Relaxed structures from a DFT study of gaseous WH2F; name: fluorodihydridotungsten

They can include metastable forms and fragments. An ion may have rearranged or come apart. Learned potentials proposed many of the starting structures.

The neutral form of WH2F (1 F, 2 H and 1 W atoms, quartet), relaxed in ωB97X-D3(BJ):
4
pbc="F F F"
W -0.088 -0.228 -0.108
H -0.386 0.879 -1.387
H -1.211 -0.03 1.176
F 1.686 -0.622 0.32

The cation of WH2F (1 F, 2 H and 1 W atoms, charge +1, triplet), relaxed in ωB97X-D3(BJ):
4
pbc="F F F"
W -0.034 -0.061 -0.031
H -0.358 0.761 -1.471
H -1.221 -0.096 1.17
F 1.613 -0.604 0.332

The anion of WH2F (1 F, 2 H and 1 W atoms, charge -1, quintet), relaxed in ωB97X-D3(BJ):
4
pbc="F F F"
W -0.069 -0.065 0.117
H -0.487 0.406 -1.55
H 1.546 0.601 -0.234
F -0.991 -0.942 1.667
